Relaxed structures: Cmcm TiSi2(010) on P63mc GaN(10-10)

4 cells of TiSi2(010) on 3 of GaN(10-10), with [10-1] along [0001]; the film is strained by +3.5% and −4.8% in the plane and +0.4% along its normal. The learned potential PET-MAD placed the film on the substrate, for up to three pairs of terminations. DFT then relaxed up to 6 Å on each side of the interface, with the rest of the substrate held and the rest of the film rigid, and the same atoms of each slab alone.

The interface (42 Ga, 42 N, 32 Si and 16 Ti atoms), relaxed in r2SCAN+rVV10:
132
Lattice="0 5.1828 0 -9.5471 0 0 0 0 44.8" pbc="T T F"
N -6.364 3.224 6.921
N -3.182 3.224 6.921
N 0.001 3.224 6.921
Ga -6.366 5.015 7.185
Ga -3.183 5.015 7.185
Ga -0.001 5.015 7.185
Ga -7.954 2.605 7.726
Ga -4.772 2.605 7.726
Ga -1.59 2.605 7.726
N -7.957 0.658 7.8
N -4.774 0.658 7.8
N -1.592 0.658 7.8
N -7.955 3.223 9.646
N -4.773 3.223 9.646
N -1.59 3.223 9.646
Ga -7.957 5.163 9.7
Ga -4.774 5.163 9.7
Ga -1.592 5.163 9.7
N -6.367 0.646 10.564
N -3.184 0.646 10.564
N -0.002 0.646 10.564
Ga -9.546 2.606 10.554
Ga -6.364 2.606 10.554
Ga -3.181 2.606 10.554
Ga -6.365 0 12.403
Ga -3.182 0 12.403
Ga 0 0 12.403
N -6.365 3.23 12.403
N -3.182 3.23 12.403
N 0 3.23 12.403
N -7.956 0.639 13.321
N -4.774 0.639 13.321
N -1.591 0.639 13.321
Ga -7.956 2.591 13.321
Ga -4.774 2.591 13.321
Ga -1.591 2.591 13.321
Ga -7.956 0 15.159
Ga -4.774 0 15.159
Ga -1.591 0 15.159
N -7.956 3.23 15.159
N -4.774 3.23 15.159
N -1.591 3.23 15.159
N -6.365 0.639 16.077
N -3.182 0.639 16.077
N 0 0.639 16.077
Ga -6.365 2.591 16.077
Ga -3.182 2.591 16.077
Ga 0 2.591 16.077
Ga -6.365 0 17.915
Ga -3.182 0 17.915
Ga 0 0 17.915
N -6.365 3.23 17.915
N -3.182 3.23 17.915
N 0 3.23 17.915
N -7.956 0.639 18.833
N -4.774 0.639 18.833
N -1.591 0.639 18.833
Ga -7.956 2.591 18.833
Ga -4.774 2.591 18.833
Ga -1.591 2.591 18.833
N -7.957 3.214 20.667
N -4.767 3.231 20.665
N -1.606 3.231 20.665
Ga -7.955 5.163 20.659
Ga -4.758 5.182 20.671
Ga -1.613 5.182 20.673
N -6.36 0.619 21.558
N -0.006 0.62 21.552
N -3.187 0.652 21.624
Ga -6.354 2.564 21.564
Ga -3.187 2.602 21.602
Ga -0.016 2.564 21.558
N -6.351 3.19 23.393
N -0.025 3.191 23.381
N -3.194 3.29 23.444
Ga -6.323 5.13 23.379
Ga -0.037 5.127 23.368
Ga -3.196 0.071 23.509
N -7.953 0.521 24.239
N -1.539 0.654 24.343
Ga -7.965 2.498 24.252
N -4.839 0.661 24.378
Ga -4.765 2.628 24.402
Ga -1.611 2.632 24.391
Ti -7.947 4.798 26.016
Ti -0.933 0.859 26.307
Ti -5.514 0.934 26.372
Ti -3.14 3.673 26.568
Si -8.122 2.057 26.694
Si -5.696 3.634 26.912
Si -0.627 3.561 26.878
Si -3.198 1.087 27.098
Si -9.07 5.094 28.41
Si -1.941 2.411 28.543
Si -6.771 2.34 28.621
Si -4.388 4.904 28.554
Ti -4.377 2.362 29.188
Ti -9.136 2.461 29.234
Ti -1.94 4.98 29.208
Ti -6.744 4.963 29.258
Si -7.938 1.108 31.209
Si -5.548 1.094 31.2
Si -3.155 1.089 31.204
Si -0.772 1.09 31.19
Si -7.934 3.698 31.212
Si -5.551 3.672 31.213
Si -3.162 3.68 31.183
Si -0.77 3.718 31.21
Ti -6.738 2.393 33.2
Ti -1.964 2.393 33.2
Ti -9.125 4.985 33.2
Ti -4.351 4.985 33.2
Si -9.125 2.393 33.821
Si -4.351 2.393 33.821
Si -6.738 4.985 33.821
Si -1.965 4.985 33.821
Si -5.545 1.096 35.431
Si -0.771 1.096 35.431
Si -7.932 3.688 35.431
Si -3.158 3.688 35.431
Ti -7.93 1.095 35.961
Ti -3.157 1.095 35.961
Ti -5.543 3.686 35.961
Ti -0.77 3.686 35.961
Si -9.123 2.394 37.991
Si -6.734 2.383 37.979
Si -4.349 2.394 37.991
Si -1.961 2.383 37.979
Si -9.121 4.974 37.979
Si -6.736 4.985 37.991
Si -4.348 4.974 37.979
Si -1.963 4.985 37.991

The strained slab of Cmcm TiSi2(010) alone (32 Si and 16 Ti atoms), relaxed in r2SCAN+rVV10:
48
Lattice="0 5.1828 0 -9.5471 0 0 0 0 25.6" pbc="T T F"
Si -7.948 1.024 6.511
Si -3.174 1.024 6.506
Ti -7.949 3.615 6.935
Ti -3.175 3.615 6.934
Ti -5.561 1.023 7.021
Ti -0.788 1.022 7.02
Si -5.562 3.614 7.508
Si -0.788 3.614 7.508
Si -6.893 2.196 8.862
Si -2.12 2.195 8.861
Si -9.006 5.032 8.863
Si -4.232 5.032 8.863
Ti -9.216 2.381 9.704
Ti -4.443 2.381 9.705
Ti -6.681 4.847 9.704
Ti -1.908 4.847 9.705
Si -7.949 1.023 11.672
Si -5.562 1.023 11.675
Si -3.175 1.023 11.672
Si -0.789 1.023 11.675
Si -7.949 3.614 11.656
Si -5.562 3.614 11.698
Si -3.175 3.614 11.656
Si -0.789 3.614 11.697
Ti -6.755 2.318 13.69
Ti -1.982 2.318 13.69
Ti -9.142 4.91 13.69
Ti -4.369 4.91 13.69
Si -9.143 2.319 14.31
Si -4.369 2.319 14.31
Si -6.756 4.91 14.31
Si -1.982 4.91 14.31
Si -5.562 1.022 15.921
Si -0.789 1.022 15.921
Si -7.949 3.613 15.921
Si -3.175 3.613 15.921
Ti -7.948 1.02 16.45
Ti -3.174 1.02 16.45
Ti -5.561 3.611 16.45
Ti -0.787 3.611 16.45
Si -9.14 2.319 18.48
Si -6.752 2.308 18.469
Si -4.367 2.319 18.48
Si -1.978 2.308 18.469
Si -9.139 4.9 18.469
Si -6.754 4.911 18.48
Si -4.365 4.9 18.469
Si -1.98 4.911 18.48

The interface (42 Ga, 42 N, 32 Si and 16 Ti atoms), relaxed in r2SCAN+rVV10:
132
Lattice="0 5.1828 0 -9.5471 0 0 0 0 44.8" pbc="T T F"
N -6.364 3.224 6.721
N -3.182 3.224 6.721
N 0.001 3.224 6.721
Ga -6.366 5.015 6.985
Ga -3.183 5.015 6.985
Ga -0.001 5.015 6.985
Ga -7.954 2.605 7.526
Ga -4.772 2.605 7.526
Ga -1.59 2.605 7.526
N -7.957 0.658 7.6
N -4.774 0.658 7.6
N -1.592 0.658 7.6
N -7.955 3.223 9.446
N -4.773 3.223 9.446
N -1.59 3.223 9.446
Ga -7.957 5.163 9.5
Ga -4.774 5.163 9.5
Ga -1.592 5.163 9.5
N -6.367 0.646 10.364
N -3.184 0.646 10.364
N -0.002 0.646 10.364
Ga -9.546 2.606 10.354
Ga -6.364 2.606 10.354
Ga -3.181 2.606 10.354
Ga -6.365 0 12.203
Ga -3.182 0 12.203
Ga 0 0 12.203
N -6.365 3.23 12.203
N -3.182 3.23 12.203
N 0 3.23 12.203
N -7.956 0.639 13.121
N -4.774 0.639 13.121
N -1.591 0.639 13.121
Ga -7.956 2.591 13.121
Ga -4.774 2.591 13.121
Ga -1.591 2.591 13.121
Ga -7.956 0 14.959
Ga -4.774 0 14.959
Ga -1.591 0 14.959
N -7.956 3.23 14.959
N -4.774 3.23 14.959
N -1.591 3.23 14.959
N -6.365 0.639 15.877
N -3.182 0.639 15.877
N 0 0.639 15.877
Ga -6.365 2.591 15.877
Ga -3.182 2.591 15.877
Ga 0 2.591 15.877
Ga -6.365 0 17.715
Ga -3.182 0 17.715
Ga 0 0 17.715
N -6.365 3.23 17.715
N -3.182 3.23 17.715
N 0 3.23 17.715
N -7.956 0.639 18.633
N -4.774 0.639 18.633
N -1.591 0.639 18.633
Ga -7.956 2.591 18.633
Ga -4.774 2.591 18.633
Ga -1.591 2.591 18.633
Ga -4.765 0.003 20.477
Ga -1.599 0.003 20.478
N -7.956 3.231 20.458
N -4.767 3.234 20.465
N -1.598 3.234 20.465
Ga -7.956 5.178 20.453
N -9.541 0.643 21.364
N -6.37 0.643 21.364
N -3.182 0.645 21.425
Ga -6.361 2.59 21.365
Ga -3.182 2.597 21.396
Ga -0.004 2.59 21.365
Ga -9.495 0.001 23.196
Ga -6.416 0 23.195
N -9.532 3.244 23.189
N -6.379 3.243 23.188
N -3.182 3.257 23.217
Ga -3.182 0.021 23.281
N -4.832 0.676 24.121
N -1.532 0.678 24.12
Ga -7.955 2.54 24.082
N -7.956 0.63 24.17
Ga -4.794 2.689 24.2
Ga -1.571 2.69 24.2
Si -5.381 0.494 25.845
Si -0.986 0.497 25.845
Si -3.184 3.148 26.33
Ti -7.957 0.577 26.431
Si -7.959 3.191 26.528
Ti -5.534 3.121 26.835
Ti -0.835 3.127 26.837
Ti -3.184 0.528 27.011
Si -9.15 1.809 28.744
Si -6.765 1.802 28.74
Si -9.154 4.488 28.746
Si -6.762 4.482 28.748
Si -4.383 1.848 28.84
Si -1.984 1.847 28.835
Si -4.386 4.415 28.841
Si -1.985 4.416 28.847
Ti -7.958 3.142 30.743
Ti -5.578 0.538 30.837
Ti -0.79 0.547 30.837
Ti -3.184 3.135 30.857
Si -7.958 0.545 31.418
Si -3.185 0.545 31.418
Si -5.572 3.137 31.418
Si -0.798 3.137 31.418
Si -6.762 1.839 33.003
Si -1.989 1.839 33.003
Si -9.149 4.431 33.003
Si -4.376 4.431 33.003
Ti -9.148 1.838 33.582
Ti -4.375 1.838 33.582
Ti -6.761 4.43 33.582
Ti -1.988 4.43 33.582
Si -7.955 0.543 35.594
Si -5.567 0.547 35.579
Si -3.181 0.543 35.594
Si -0.794 0.547 35.579
Si -7.954 3.138 35.579
Si -5.568 3.134 35.594
Si -3.18 3.138 35.579
Si -0.794 3.134 35.594
Ti -6.768 1.836 37.553
Ti -1.994 1.836 37.553
Ti -9.155 4.427 37.553
Ti -4.381 4.427 37.553
Si -9.154 1.835 38.177
Si -4.381 1.835 38.177
Si -6.768 4.426 38.177
Si -1.994 4.426 38.177

The strained slab of Cmcm TiSi2(010) alone (32 Si and 16 Ti atoms), relaxed in r2SCAN+rVV10:
48
Lattice="0 5.1828 0 -9.5471 0 0 0 0 25.6" pbc="T T F"
Si -5.571 0.556 6.925
Si -0.798 0.556 6.925
Si -7.958 3.147 6.924
Si -3.185 3.148 6.925
Ti -7.958 0.556 7.414
Ti -3.184 0.557 7.415
Ti -5.571 3.148 7.414
Ti -0.798 3.148 7.414
Si -9.151 1.853 9.393
Si -6.765 1.854 9.393
Si -4.378 1.853 9.393
Si -1.991 1.854 9.394
Si -9.151 4.444 9.394
Si -6.764 4.445 9.393
Si -4.378 4.444 9.394
Si -1.99 4.445 9.393
Ti -5.571 0.558 11.395
Ti -0.798 0.558 11.395
Ti -7.958 3.149 11.395
Ti -3.184 3.149 11.395
Si -7.958 0.558 12.012
Si -3.185 0.558 12.012
Si -5.572 3.15 12.012
Si -0.798 3.15 12.012
Si -6.762 1.853 13.597
Si -1.989 1.853 13.597
Si -9.149 4.444 13.597
Si -4.376 4.444 13.597
Ti -9.148 1.851 14.176
Ti -4.375 1.851 14.176
Ti -6.761 4.443 14.176
Ti -1.988 4.443 14.176
Si -7.955 0.556 16.189
Si -5.567 0.56 16.174
Si -3.181 0.556 16.189
Si -0.794 0.56 16.174
Si -5.568 3.147 16.189
Si -0.794 3.147 16.189
Si -7.954 3.151 16.174
Si -3.18 3.151 16.174
Ti -6.768 1.849 18.148
Ti -1.994 1.849 18.148
Ti -9.155 4.44 18.148
Ti -4.381 4.44 18.148
Si -9.154 1.848 18.771
Si -4.381 1.848 18.771
Si -6.768 4.439 18.771
Si -1.994 4.439 18.771

The interface (42 Ga, 42 N, 32 Si and 16 Ti atoms), relaxed in r2SCAN+rVV10:
132
Lattice="0 5.1828 0 -9.5471 0 0 0 0 44.8" pbc="T T F"
N -6.364 3.224 6.88
N -3.182 3.224 6.88
N 0.001 3.224 6.88
Ga -6.366 5.015 7.144
Ga -3.183 5.015 7.144
Ga -0.001 5.015 7.144
Ga -7.954 2.605 7.685
Ga -4.772 2.605 7.685
Ga -1.59 2.605 7.685
N -7.957 0.658 7.759
N -4.774 0.658 7.759
N -1.592 0.658 7.759
N -7.955 3.223 9.605
N -4.773 3.223 9.605
N -1.59 3.223 9.605
Ga -7.957 5.163 9.659
Ga -4.774 5.163 9.659
Ga -1.592 5.163 9.659
N -6.367 0.646 10.523
N -3.184 0.646 10.523
N -0.002 0.646 10.523
Ga -9.546 2.606 10.513
Ga -6.364 2.606 10.513
Ga -3.181 2.606 10.513
Ga -6.365 0 12.361
Ga -3.182 0 12.361
Ga 0 0 12.361
N -6.365 3.23 12.361
N -3.182 3.23 12.361
N 0 3.23 12.361
N -7.956 0.639 13.28
N -4.774 0.639 13.28
N -1.591 0.639 13.28
Ga -7.956 2.591 13.28
Ga -4.774 2.591 13.28
Ga -1.591 2.591 13.28
Ga -7.956 0 15.117
Ga -4.774 0 15.117
Ga -1.591 0 15.117
N -7.956 3.23 15.117
N -4.774 3.23 15.117
N -1.591 3.23 15.117
N -6.365 0.639 16.036
N -3.182 0.639 16.036
N 0 0.639 16.036
Ga -6.365 2.591 16.036
Ga -3.182 2.591 16.036
Ga 0 2.591 16.036
Ga -6.365 0 17.873
Ga -3.182 0 17.873
Ga 0 0 17.873
N -6.365 3.23 17.873
N -3.182 3.23 17.873
N 0 3.23 17.873
N -7.956 0.639 18.792
N -4.774 0.639 18.792
N -1.591 0.639 18.792
Ga -7.956 2.591 18.792
Ga -4.774 2.591 18.792
Ga -1.591 2.591 18.792
N -7.932 3.227 20.62
N -4.791 3.227 20.621
N -1.591 3.228 20.599
Ga -7.932 5.179 20.649
Ga -4.791 5.179 20.65
Ga -1.59 5.171 20.611
N -3.174 0.634 21.532
N -0.003 0.634 21.523
Ga -9.54 2.579 21.487
Ga -3.186 2.581 21.493
Ga -6.362 2.587 21.579
N -6.36 0.627 21.652
N -3.179 3.228 23.289
N -0.001 3.226 23.278
Ga -0.019 5.158 23.345
N -6.358 3.221 23.422
Ga -3.153 5.16 23.354
Ga -6.356 5.172 23.551
Ga -1.59 2.62 24.213
N -1.58 0.618 24.328
Ga -7.994 2.633 24.319
Ga -4.726 2.624 24.33
N -8.059 0.642 24.361
N -4.662 0.611 24.389
Si -8.499 0.402 26.148
Si -4.177 0.448 26.192
Si -1.533 0.405 26.17
Si -1.548 3.091 26.517
Si -3.995 2.908 26.611
Si -8.662 3.229 26.553
Si -6.338 2.963 26.867
Si -6.347 0.4 26.985
Ti -0.328 1.738 28.337
Ti -2.765 4.338 28.387
Ti -5.095 1.762 28.718
Ti -7.536 4.223 28.738
Si -2.689 1.702 29.141
Si -0.396 4.345 29.142
Si -7.511 1.669 29.209
Si -5.126 4.324 29.231
Si -1.54 3.013 30.739
Si -8.715 0.402 30.804
Si -3.914 0.431 30.793
Si -6.318 2.997 30.821
Ti -6.316 0.414 31.384
Ti -1.542 0.414 31.384
Ti -8.702 3.005 31.384
Ti -3.929 3.005 31.384
Si -7.51 1.708 33.371
Si -5.122 1.711 33.37
Si -2.737 1.708 33.371
Si -0.348 1.711 33.37
Si -7.508 4.302 33.37
Si -5.123 4.3 33.371
Si -2.735 4.302 33.37
Si -0.35 4.3 33.371
Ti -8.704 0.411 35.327
Ti -3.931 0.411 35.327
Ti -6.318 3.002 35.327
Ti -1.544 3.002 35.327
Si -6.317 0.411 36.021
Si -1.544 0.411 36.021
Si -8.704 3.003 36.021
Si -3.93 3.003 36.021
Si -5.122 1.706 37.735
Si -0.349 1.706 37.735
Si -7.509 4.298 37.735
Si -2.736 4.298 37.735
Ti -7.51 1.705 37.947
Ti -2.736 1.705 37.947
Ti -5.123 4.297 37.947
Ti -0.349 4.297 37.947

The strained slab of Cmcm TiSi2(010) alone (32 Si and 16 Ti atoms), relaxed in r2SCAN+rVV10:
48
Lattice="0 5.1828 0 -9.5471 0 0 0 0 25.6" pbc="T T F"
Si -8.664 0.317 7.021
Si -3.89 0.317 7.021
Si -6.277 2.908 7.021
Si -1.504 2.908 7.02
Si -6.277 0.314 7.071
Si -1.503 0.314 7.071
Si -8.663 2.905 7.071
Si -3.89 2.905 7.071
Ti -5.083 1.611 9.144
Ti -0.31 1.611 9.144
Ti -7.47 4.203 9.144
Ti -2.697 4.203 9.143
Si -7.47 1.612 9.642
Si -2.697 1.612 9.642
Si -5.083 4.203 9.642
Si -0.31 4.203 9.642
Si -8.664 0.316 11.268
Si -3.89 0.316 11.268
Si -6.277 2.907 11.268
Si -1.503 2.907 11.268
Ti -6.277 0.316 11.912
Ti -1.503 0.316 11.912
Ti -8.664 2.908 11.912
Ti -3.89 2.908 11.912
Si -7.471 1.61 13.899
Si -5.083 1.613 13.898
Si -2.698 1.61 13.899
Si -0.309 1.613 13.898
Si -7.47 4.204 13.898
Si -5.085 4.202 13.899
Si -2.696 4.204 13.898
Si -0.311 4.202 13.899
Ti -8.666 0.313 15.855
Ti -3.892 0.313 15.855
Ti -6.279 2.905 15.855
Ti -1.505 2.905 15.855
Si -6.278 0.314 16.549
Si -1.505 0.314 16.549
Si -8.665 2.905 16.549
Si -3.891 2.905 16.549
Si -5.083 1.608 18.262
Si -0.31 1.608 18.262
Si -7.47 4.2 18.262
Si -2.697 4.2 18.262
Ti -7.471 1.607 18.475
Ti -2.697 1.607 18.475
Ti -5.084 4.199 18.475
Ti -0.31 4.199 18.475
